Relaxed structures: BaTiO3/KNb0.5Sb0.5O3 on KNb0.5Sb0.5O3(001)

Each layer is strained to the substrate's lattice, and an alloy is one ordered cell. In a superlattice, the layers' middles were held while the interfaces relaxed.

Bulk BaTiO3, strained in its (001) plane, started from a⁻a⁻c⁻ tilts (BaTiO3), relaxed in r2SCAN:
{"group": "P4/mmm", "cell": {"a": 3.98, "c": 4.004}, "sites": [["Ba", "1d", 0.5, 0.5, 0.5], ["O", "1b", 0, 0, 0.5], ["O", "2f", 0, 0.5, 0], ["Ti", "1a", 0, 0, 0]]}

A superlattice of the two layers (11 Ba, 13 K, 6 Nb, 72 O, 7 Sb and 11 Ti atoms), relaxed in r2SCAN:
120
Lattice="5.629 0 0 0 5.629 0 -0.0006 0 47.8731" pbc="T T T"
O 1.399 1.399 0.014
O 4.23 1.399 0.014
O 1.399 4.23 0.014
O 4.23 4.23 0.014
O 0 0 2.049
Ba 2.814 0 2.015
Ba 0 2.815 2.015
O 2.814 2.815 1.963
Ti 0 0 3.954
O 1.414 1.414 4.012
O 4.215 1.414 4.011
O 1.414 4.215 4.012
O 4.215 4.215 4.011
Ti 2.815 2.814 4.062
O 0 0 6.038
Ba 2.815 0 6.012
Ba 0 2.814 6.012
O 2.815 2.814 5.993
Ti 0 0 8.008
O 1.407 1.407 8.008
O 4.222 1.407 8.008
Ti 2.815 2.814 8.008
O 1.407 4.222 8.008
O 4.222 4.222 8.008
O 0 0 10.01
Ba 2.814 0 10.01
Ba 0 2.815 10.01
O 2.814 2.815 10.01
Ti 0 0 12.012
O 1.407 1.407 12.012
O 4.222 1.407 12.012
Ti 2.814 2.814 12.012
O 1.407 4.222 12.012
O 4.222 4.222 12.012
O 0 0 14.014
Ba 2.815 0 14.014
Ba 0 2.814 14.014
O 2.815 2.814 14.014
Ti 0 0 15.996
O 1.406 1.405 16.01
O 4.223 1.405 16.011
Ti 2.814 2.814 16.017
O 1.406 4.224 16.01
O 4.223 4.224 16.011
O 0 0 18.018
Ba 2.814 0 18.039
Ba 0 2.815 18.006
O 2.814 2.815 18.013
Ti 0 0 19.967
O 1.395 1.416 19.996
O 4.234 1.416 19.995
Ti 2.814 2.814 20.009
O 1.395 4.213 19.996
O 4.234 4.213 19.995
K 2.815 0 21.932
Ba 0 2.814 21.92
O 2.815 2.814 22.03
O 0 0 22.059
Nb 0 0 23.997
O 1.399 1.419 24.009
O 4.23 1.419 24.01
Sb 2.814 2.814 24.015
O 1.399 4.21 24.009
O 4.23 4.21 24.01
O 0 0 26.015
K 2.814 0 26.005
K 0 2.815 26.022
O 2.814 2.814 25.998
Sb 0 0 27.989
O 1.409 1.409 27.997
O 4.22 1.409 27.996
Nb 2.814 2.814 27.996
O 1.409 4.22 27.997
O 4.22 4.22 27.996
O 0 0 29.98
K 2.814 0 29.978
K 0 2.814 29.978
O 2.815 2.815 29.981
Nb 0 0 31.965
O 1.407 1.407 31.965
O 4.221 1.407 31.965
Sb 2.814 2.814 31.965
O 1.407 4.222 31.965
O 4.222 4.222 31.965
O 0 0 33.954
K 2.814 0 33.954
K 0 2.815 33.954
O 2.814 2.814 33.954
Sb 0 0 35.942
O 1.407 1.407 35.942
O 4.221 1.407 35.942
Nb 2.814 2.814 35.942
O 1.407 4.222 35.942
O 4.221 4.222 35.942
O -0.001 0 37.931
K 2.814 0 37.931
K -0.001 2.814 37.931
O 2.814 2.815 37.931
Nb 0 0 39.915
O 1.407 1.407 39.915
O 4.221 1.407 39.916
Sb 2.814 2.814 39.912
O 1.407 4.222 39.915
O 4.221 4.222 39.916
O 0 0 41.901
K 2.814 0 41.9
K 0 2.815 41.9
O 2.814 2.814 41.897
Sb -0.001 0 43.886
O 1.406 1.407 43.885
O 4.221 1.407 43.884
Nb 2.814 2.814 43.877
O 1.407 4.222 43.885
O 4.222 4.222 43.884
O -0.001 0 45.876
K 2.814 0 45.884
K -0.001 2.814 45.884
O 2.814 2.815 45.861
Ti -0.001 0 47.747
Sb 2.814 2.814 47.833
